Relaxed structures: LaAl0.5Sc0.5O3/KNbO3 on La0.5Bi0.5Al0.5Sc0.5O3(001)

Each layer is strained to the substrate's lattice, and an alloy is one ordered cell. In a superlattice, the layers' middles were held while the interfaces relaxed.

Bulk LaAl0.5Sc0.5O3, strained in its (001) plane, started from a⁻a⁻c⁺ tilts (LaAl0.5Sc0.5O3), relaxed in r2SCAN:
{"group": "P2_1/c", "cell": {"a": 5.536, "b": 5.536, "c": 9.594, "beta": 124.95}, "sites": [["Al", "2b", 0.5, 0, 0], ["La", "4e", 0.2572, 0.0226, 0.2509], ["O", "4e", 0.1875, 0.0114, 0.7604], ["O", "4e", 0.2736, 0.7131, 0.5388], ["O", "4e", 0.3275, 0.2319, 0.5391], ["Sc", "2c", 0, 0, 0.5]]}

Bulk LaAl0.5Sc0.5O3, strained in its (001) plane, started from a⁻a⁻c⁻ tilts (LaAl0.5Sc0.5O3), relaxed in r2SCAN:
{"group": "P-1", "cell": {"a": 5.522, "b": 5.526, "c": 5.536, "alpha": 60.47, "beta": 60.44, "gamma": 60.14}, "sites": [["Al", "1a", 0, 0, 0], ["La", "2i", 0.2507, 0.2556, 0.2417], ["O", "2i", 0.1952, 0.2841, 0.799], ["O", "2i", 0.2375, 0.8384, 0.6826], ["O", "2i", 0.2878, 0.7242, 0.1912], ["Sc", "1h", 0.5, 0.5, 0.5]]}

A superlattice of the two layers (6 Al, 11 K, 13 La, 11 Nb, 72 O and 7 Sc atoms), relaxed in r2SCAN:
120
Lattice="5.536 0 0 0 5.536 0 0.1306 0 47.7166" pbc="T T T"
O 3.965 1.143 0.012
Sc 2.755 2.796 0.012
O 4.412 3.952 0.007
Nb 5.485 0.009 0.098
O 0.108 0.008 2.006
K 5.516 2.75 2.066
O 2.676 2.777 2.104
K 2.776 5.519 2.066
O 4.163 1.378 4.019
Nb 2.764 2.758 4.001
O 4.153 4.164 4.02
O 1.38 1.368 4.09
O 1.368 4.151 4.092
Nb 5.545 5.526 4.113
O 5.516 0 6.055
O 2.781 2.768 6.079
K 5.534 2.765 6.064
K 2.77 5.533 6.064
Nb 5.536 0 8.058
O 1.382 1.386 8.057
O 4.15 1.382 8.059
Nb 2.768 2.768 8.058
O 4.154 4.15 8.059
O 1.386 4.154 8.057
K 2.768 0 10.072
O 5.537 0 10.072
O 2.767 2.768 10.072
K 5.536 2.768 10.072
Nb 5.536 0 12.086
O 1.382 1.386 12.087
O 4.15 1.382 12.085
Nb 2.768 2.768 12.086
O 4.154 4.15 12.085
O 1.386 4.154 12.087
K 2.768 0 14.101
O 5.535 0 14.101
O 2.769 2.768 14.101
K 5.536 2.768 14.101
O 1.391 1.371 16.097
O 4.153 1.383 16.129
Nb 2.769 2.761 16.089
O 1.375 4.134 16.102
O 4.143 4.149 16.121
Nb 5.542 5.528 16.131
K 5.537 2.744 18.091
O 2.725 2.765 18.128
K 2.765 5.518 18.096
O 5.572 5.527 18.125
O 3.961 1.171 20.139
Nb 2.776 2.758 20.122
O 4.317 3.983 20.066
O 1.257 1.492 20.213
Nb 5.516 5.522 20.189
O 1.586 4.34 20.304
O 2.915 2.761 22.053
O 5.352 5.515 22.123
K 5.566 2.752 22.261
La 2.783 5.501 22.398
O 1.477 1.204 23.962
O 1.386 4.207 23.997
Sc 2.788 2.743 24.164
Al 0.069 5.517 24.182
O 4.2 4.26 24.348
O 4.277 1.315 24.363
La 5.553 2.718 26.047
O 0.371 0.03 26.053
La 2.802 5.465 26.104
O 2.441 2.797 26.194
O 3.942 1.255 27.793
O 4.322 3.906 27.762
Sc 5.562 0.017 28.069
Al 2.818 2.775 28.065
O 1.676 4.292 28.34
O 1.308 1.627 28.35
O 3.205 2.715 29.947
La 2.776 0.136 30.019
La 5.613 2.906 30.022
O 5.178 5.467 30.113
O 1.22 1.484 31.681
O 1.517 4.357 31.683
Al 5.586 0 31.988
Sc 2.818 2.768 31.988
O 4.119 1.179 32.294
O 4.416 4.052 32.296
O 0.463 0.063 33.873
La 5.561 2.643 33.948
O 2.425 2.831 34.036
La 2.864 5.411 33.961
O 4.008 1.284 35.613
O 4.305 3.947 35.615
Sc 5.606 0 35.92
Al 2.838 2.768 35.92
O 1.371 1.589 36.226
O 1.668 4.252 36.228
O 3.252 2.705 37.805
La 2.813 0.125 37.88
La 0.116 2.893 37.893
O 5.213 5.473 37.968
O 1.27 1.478 39.528
O 1.549 4.348 39.53
Al 5.624 0.003 39.823
Sc 2.859 2.77 39.828
O 4.168 1.192 40.131
O 4.445 4.064 40.135
O 0.5 0.062 41.678
La 5.606 2.652 41.765
La 2.899 5.417 41.776
O 2.468 2.834 41.857
O 4.048 1.291 43.429
O 4.34 3.949 43.437
Sc 5.654 0.002 43.691
Al 2.864 2.775 43.728
O 1.407 1.586 44
O 1.698 4.253 44.005
La 2.864 0.151 45.644
O 3.244 2.703 45.605
La 5.644 2.89 45.654
O 5.288 5.49 45.705
O 1.308 1.499 47.335
O 1.63 4.357 47.32
